Relaxed structures from a DFT study of Ta on Ge's site in GeO2 (P42/mnm)

They can include metastable forms, forms that only their symmetry keeps from distorting, and reference structures, such as a clean host or a free molecule. Many lattices were held, and may come from another functional. Learned potentials proposed many of the starting structures, and made any amorphous part.

A supercell with the defect (47 Ge, 96 O and 1 Ta atoms, charge +1), relaxed in r2SCAN:
144
Lattice="0 8.8233 8.6103 8.8233 0 -8.6103 0 8.8233 -8.6103" pbc="T T T"
O 7.473 7.473 -14.355
Ge 8.819 8.819 -14.349
O 7.949 5.286 -12.916
Ge 6.617 6.618 -12.915
O 5.286 7.949 -12.915
O 7.96 9.675 -12.916
Ge 6.62 11.024 -12.916
Ge 8.787 4.448 -11.461
O 7.473 7.473 -11.475
Ge 4.448 8.787 -11.461
Ge 8.819 8.819 -11.482
O 5.752 10.17 -11.48
O 7.466 11.887 -11.483
Ge 8.821 13.237 -11.484
O 7.962 5.273 -10.028
Ge 6.618 6.617 -10.045
O 5.273 7.962 -10.028
O 3.552 9.683 -10.046
O 7.962 9.678 -10.05
Ge 6.619 11.029 -10.044
O 5.281 12.388 -10.038
O 7.965 14.093 -10.048
O 7.481 3.059 -8.611
Ge 4.418 4.418 -8.619
O 5.762 5.762 -8.613
O 3.059 7.481 -8.611
O 7.473 7.473 -8.613
Ge 4.406 8.829 -8.598
Ge 8.817 8.817 -8.619
O 1.345 10.168 -8.578
O 5.754 10.176 -8.611
O 3.067 11.89 -8.577
O 7.481 11.882 -8.61
Ge 4.418 13.241 -8.602
O 5.762 14.585 -8.607
O 7.473 16.296 -8.607
Ge 8.817 17.64 -8.602
O 7.962 0.855 -7.171
Ge 6.619 2.206 -7.177
O 5.281 3.565 -7.183
O 3.565 5.281 -7.183
O 7.965 5.27 -7.173
Ge 2.206 6.619 -7.177
Ge 6.617 6.617 -7.188
O 0.855 7.962 -7.171
O 5.27 7.965 -7.173
O 3.554 9.68 -7.164
O 7.954 9.67 -7.183
Ge 6.616 11.029 -7.177
O 5.273 12.38 -7.171
O 7.962 14.096 -7.193
Ge 6.618 15.441 -7.176
Ge 2.206 11.029 -7.144
O 3.087 3.087 -5.815
Ge 4.447 4.447 -5.755
Ge 8.788 8.787 -5.755
Ge 8.787 13.271 -5.76
O 5.752 1.346 -5.741
O 7.467 3.064 -5.738
Ge 8.822 4.413 -5.736
O 1.347 5.752 -5.741
O 5.768 5.768 -5.741
O 3.064 7.467 -5.738
O 7.467 7.466 -5.741
Ge 4.413 8.821 -5.736
O 1.346 10.17 -5.729
O 5.768 10.171 -5.738
O 3.065 11.889 -5.729
O 7.483 11.888 -5.741
Ge 4.416 13.239 -5.738
O 5.762 14.585 -5.745
O 3.598 0.814 -4.305
Ta 2.206 2.206 -4.305
O 5.249 3.545 -4.305
O 0.814 3.598 -4.305
O 3.546 5.249 -4.305
O 7.961 5.273 -4.305
Ge 2.201 6.62 -4.305
Ge 6.617 6.617 -4.305
O 0.852 7.96 -4.305
O 5.274 7.961 -4.305
O 3.558 9.677 -4.305
O 7.986 9.689 -4.305
Ge 2.206 11.029 -4.305
Ge 6.615 11.034 -4.305
O 0.854 12.381 -4.305
O 5.275 12.383 -4.305
O 3.56 14.098 -4.305
Ge 2.211 15.438 -4.305
Ge 4.448 4.448 -2.855
O 1.347 5.752 -2.87
O 5.769 5.768 -2.87
O 3.064 7.466 -2.873
O 7.467 7.466 -2.87
Ge 4.414 8.821 -2.874
Ge 8.787 8.787 -2.855
O 1.346 10.17 -2.881
O 5.768 10.171 -2.873
O 3.065 11.889 -2.881
O 7.483 11.888 -2.87
Ge 4.416 13.239 -2.872
O 1.348 14.592 -2.873
O 5.762 14.585 -2.865
O 3.065 16.307 -2.87
O 3.087 3.087 -2.795
Ge 2.206 11.029 -1.466
Ge 2.206 2.206 -1.358
O 0.859 3.552 -1.435
O 3.565 5.281 -1.427
Ge 2.206 6.619 -1.433
Ge 6.617 6.617 -1.423
O 0.855 7.962 -1.439
O 5.27 7.965 -1.438
O 3.554 9.681 -1.446
O 7.955 9.67 -1.427
Ge 6.616 11.029 -1.434
O 0.857 12.378 -1.446
O 5.273 12.38 -1.439
O 3.557 14.096 -1.439
Ge 2.206 15.44 -1.434
O 0.847 16.778 -1.427
Ge 0.005 4.406 0.012
O 1.353 5.754 -0.001
O 3.059 7.481 0.001
Ge 4.407 8.828 -0.012
O 1.345 10.168 -0.033
O 5.754 10.176 0
O 3.067 11.89 -0.033
Ge 0.005 13.23 -0.012
O 1.353 14.577 0
O 0.857 3.554 1.446
O 3.557 5.273 1.439
Ge 2.206 6.616 1.433
O 0.847 7.954 1.427
O 5.273 7.962 1.418
O 3.552 9.683 1.435
Ge 2.206 11.029 1.358
O 0.859 12.376 1.435
O 1.325 10.148 2.796
O 1.348 5.768 2.873
O 3.065 7.483 2.87
Ge 4.448 8.787 2.85
O 0.866 7.986 4.305
O 1.325 10.148 5.814
